Relaxed structures: Ir(001) on Na2O(111) (antifluorite structure)

The metal film is strained to fit the substrate, and the learned potential PET-MAD placed it. DFT then relaxed the substrate's upper half and the film's two nearest planes, with the rest of the film rigid.

The substrate's slab alone (48 Na and 24 O atoms), relaxed in r2SCAN+rVV10:
72
Lattice="7.7469 0 0 0 13.418 0 0 0 27.7706" pbc="T T F"
Na 3.872 2.235 5.5
Na 7.745 2.235 5.5
Na 1.935 5.589 5.5
Na 5.809 5.589 5.5
Na 3.872 8.944 5.5
Na 7.745 8.944 5.5
Na 1.935 12.298 5.5
Na 5.809 12.298 5.5
O 1.935 1.117 6.307
O 5.809 1.117 6.307
O 3.872 4.471 6.307
O 7.745 4.471 6.307
O 1.935 7.825 6.307
O 5.809 7.825 6.307
O 3.872 11.18 6.307
O 7.745 11.18 6.307
Na 1.935 3.353 7.095
Na 5.809 3.353 7.095
Na 3.872 6.707 7.095
Na 7.745 6.707 7.095
Na 1.935 10.062 7.095
Na 5.809 10.062 7.095
Na 3.872 13.416 7.095
Na 7.745 13.416 7.095
Na 1.937 1.118 8.681
Na 5.81 1.118 8.681
Na 0 4.472 8.681
Na 3.873 4.472 8.681
Na 1.937 7.827 8.681
Na 5.81 7.827 8.681
Na 0 11.181 8.681
Na 3.873 11.181 8.681
O 0 0 9.472
O 3.873 0 9.472
O 1.937 3.354 9.472
O 5.81 3.354 9.472
O 0 6.709 9.472
O 3.873 6.709 9.472
O 1.937 10.063 9.472
O 5.81 10.063 9.472
Na 0 2.236 10.263
Na 3.873 2.236 10.263
Na 1.936 5.59 10.263
Na 5.81 5.59 10.263
Na 0 8.945 10.263
Na 3.873 8.945 10.263
Na 1.936 12.299 10.263
Na 5.81 12.299 10.263
Na 1.935 3.353 11.848
Na 5.809 3.353 11.848
Na 3.872 6.708 11.848
Na 7.745 6.708 11.848
Na 1.935 10.062 11.848
Na 5.809 10.062 11.848
Na 3.872 13.417 11.848
Na 7.745 13.417 11.848
O 3.872 2.234 12.636
O 7.745 2.234 12.636
O 1.935 5.589 12.636
O 5.808 5.589 12.636
O 3.872 8.943 12.636
O 7.745 8.943 12.636
O 1.935 12.298 12.636
O 5.808 12.298 12.636
Na 1.934 1.116 13.443
Na 5.807 1.116 13.443
Na 3.87 4.471 13.443
Na 7.744 4.471 13.443
Na 1.934 7.825 13.443
Na 5.807 7.825 13.443
Na 3.87 11.18 13.443
Na 7.744 11.18 13.443

The strained film alone (60 Ir atoms), relaxed in r2SCAN+rVV10:
60
Lattice="7.7469 0 0 0 13.418 0 0 0 27.7706" pbc="T T F"
Ir 1.268 1.084 15.631
Ir 3.85 1.084 15.631
Ir 6.433 1.084 15.631
Ir 1.268 3.767 15.631
Ir 3.85 3.767 15.631
Ir 6.433 3.767 15.631
Ir 1.268 6.451 15.631
Ir 3.85 6.451 15.631
Ir 6.433 6.451 15.631
Ir 1.268 9.135 15.631
Ir 3.85 9.135 15.631
Ir 6.433 9.135 15.631
Ir 1.268 11.818 15.631
Ir 3.85 11.818 15.631
Ir 6.433 11.818 15.631
Ir 2.56 2.425 17.508
Ir 5.143 2.425 17.508
Ir 7.725 2.425 17.508
Ir 2.56 5.109 17.508
Ir 5.143 5.109 17.508
Ir 7.725 5.109 17.508
Ir 2.56 7.793 17.508
Ir 5.143 7.793 17.508
Ir 7.725 7.793 17.508
Ir 2.56 10.476 17.508
Ir 5.143 10.476 17.508
Ir 7.725 10.476 17.508
Ir 2.56 13.16 17.508
Ir 5.143 13.16 17.508
Ir 7.725 13.16 17.508
Ir 1.27 1.085 19.49
Ir 3.852 1.085 19.49
Ir 6.434 1.085 19.49
Ir 1.27 3.768 19.49
Ir 3.852 3.768 19.49
Ir 6.434 3.768 19.49
Ir 1.27 6.452 19.49
Ir 3.852 6.452 19.49
Ir 6.434 6.452 19.49
Ir 1.27 9.135 19.49
Ir 3.852 9.135 19.49
Ir 6.434 9.135 19.49
Ir 1.27 11.819 19.49
Ir 3.852 11.819 19.49
Ir 6.434 11.819 19.49
Ir 2.561 2.426 21.407
Ir 5.143 2.426 21.407
Ir 7.725 2.426 21.407
Ir 2.561 5.11 21.407
Ir 5.143 5.11 21.407
Ir 7.725 5.11 21.407
Ir 2.561 7.794 21.407
Ir 5.143 7.794 21.407
Ir 7.725 7.794 21.407
Ir 2.561 10.477 21.407
Ir 5.143 10.477 21.407
Ir 7.725 10.477 21.407
Ir 2.561 13.161 21.407
Ir 5.143 13.161 21.407
Ir 7.725 13.161 21.407
